Relaxed surfaces of HfSnO4 (Pmn21)

Miller indices refer to the conventional cell with roughly a = 3.2 Å, b = 9.6 Å, c = 4.8 Å. A slab's termination, or an adsorbate's site, needn't be the most stable one. Unless it was free, the lattice is the bulk crystal's, which may come from another functional.

A (021) slab (8 Hf, 32 O and 8 Sn atoms), relaxed in r2SCAN with the first 20 atoms held:
48
Lattice="3.2083 0 0 0 13.585 0 0 0 27.8674" pbc="T T F"
O 1.604 1.245 12.241
Sn 0 2.565 12.236
O 1.604 3.877 12.224
Hf 1.604 12.744 12.231
Sn 1.604 5.934 12.263
O 1.604 7.991 12.25
Hf 0 9.326 12.253
O 1.604 10.648 12.257
O 0 5.923 13.575
O 0 12.749 13.553
O 0 2.554 14.292
O 0 9.336 14.339
Hf 1.604 2.557 15.628
O 1.604 4.643 15.637
Sn 0 5.963 15.632
O 1.604 7.275 15.62
O 1.604 11.389 15.646
Hf 0 12.724 15.65
O 1.604 0.461 15.654
Sn 1.604 9.332 15.659
O 0 9.35 7.547
O 0 2.531 7.553
O 1.604 0.416 8.682
Sn 1.604 2.549 8.718
O 1.604 4.668 8.737
O 1.604 7.194 8.69
Hf 1.604 9.329 8.68
O 1.604 11.488 8.658
Sn 0 12.749 8.901
Hf 0 5.932 8.961
O 0 2.54 10.181
O 0 9.338 10.201
O 0 5.935 10.923
O 0 12.742 10.893
O 0 2.568 16.977
O 0 9.321 16.974
O 0 5.94 17.669
O 0 12.752 17.719
Hf 0 2.547 18.94
Sn 0 9.358 18.964
O 1.604 1.28 19.169
O 1.604 3.805 19.219
Hf 1.604 5.944 19.176
O 1.604 8.102 19.22
O 1.604 10.613 19.172
Sn 1.604 12.744 19.201
O 0 5.971 20.305
O 0 12.715 20.369

A (010) slab (4 Hf, 16 O and 4 Sn atoms), relaxed in r2SCAN:
24
Lattice="3.2083 0 0 0 4.8043 0 0 0 33.7158" pbc="T T F"
O 1.604 0.708 7.375
Sn 0 0.106 8.408
O 1.604 3.797 9.294
O 0 1.448 9.928
Hf 1.604 2.433 10.842
O 0 3.373 11.761
O 1.604 0.961 12.349
Hf 0 0.027 13.275
O 1.604 3.875 14.211
O 0 1.502 14.745
Sn 1.604 2.435 15.677
O 0 3.356 16.611
O 1.604 0.954 17.104
Sn 0 0.033 18.038
O 1.604 3.904 18.971
O 0 1.473 19.505
Hf 1.604 2.429 20.441
O 0 3.363 21.366
O 1.604 0.971 21.955
Hf 0 0.031 22.874
O 1.604 3.85 23.788
O 0 1.394 24.422
Sn 1.604 2.508 25.307
O 0 3.11 26.341

A (001) slab (6 Hf, 24 O and 6 Sn atoms), relaxed in r2SCAN with the first 16 atoms held:
36
Lattice="3.2083 0 0 0 9.6034 0 0 0 28.8953" pbc="T T F"
O 0 0.284 11.787
O 0 5.047 11.778
O 1.604 2.684 12.331
O 1.604 7.446 12.304
Sn 0 3.62 13.26
Hf 0 8.387 13.251
O 1.604 4.556 14.181
O 1.604 9.319 14.189
O 0 2.158 14.706
O 0 6.919 14.733
Hf 1.604 1.216 15.653
Sn 1.604 5.983 15.663
O 0 0.284 16.591
O 0 5.047 16.583
O 1.604 2.684 17.135
O 1.604 7.446 17.109
O 1.604 2.992 7.393
O 1.604 7.675 7.466
Sn 0 3.567 8.441
Hf 0 8.268 8.449
O 1.604 4.679 9.311
O 1.604 9.467 9.299
O 0 2.213 9.934
O 0 6.955 9.95
Hf 1.604 1.199 10.823
Sn 1.604 5.972 10.875
Hf 0 8.372 18.038
Sn 0 3.619 18.07
O 1.604 4.629 18.934
O 1.604 9.352 18.972
O 0 2.298 19.586
O 0 7.053 19.614
Hf 1.604 1.112 20.432
Sn 1.604 5.918 20.483
O 0 0.55 21.432
O 0 5.314 21.515

A (011) slab (6 Hf, 24 O and 6 Sn atoms), relaxed in r2SCAN with the first 16 atoms held:
36
Lattice="3.2083 0 0 0 10.7381 0 0 0 28.4927" pbc="T T F"
O 1.604 8.384 11.797
O 0 2.58 12.014
Hf 0 9.65 12.222
O 0 6.004 12.399
O 1.604 0.165 12.644
Hf 1.604 2.161 13.282
O 1.604 4.137 13.951
O 0 9 14.204
Sn 0 5.391 14.363
O 0 1.748 14.538
O 1.604 6.639 14.767
Sn 1.604 8.579 15.454
O 1.604 10.534 16.093
O 0 4.73 16.311
Hf 0 1.061 16.518
O 0 8.153 16.696
O 1.604 6.359 7.376
O 0 0.499 7.815
Hf 0 7.362 7.971
O 1.604 8.775 8.188
Hf 1.604 10.72 8.821
O 1.604 2.159 9.484
O 0 6.82 9.908
Sn 0 3.208 10.121
O 0 10.354 10.323
O 1.604 4.533 10.381
Sn 1.604 6.461 11.179
O 1.604 2.256 16.96
Hf 1.604 4.203 17.685
O 0 0.327 18.496
O 1.604 6.286 18.456
Sn 0 7.524 18.581
O 0 3.889 18.797
O 1.604 8.659 19.309
Sn 1.604 10.676 19.84
O 0 10.674 21.035
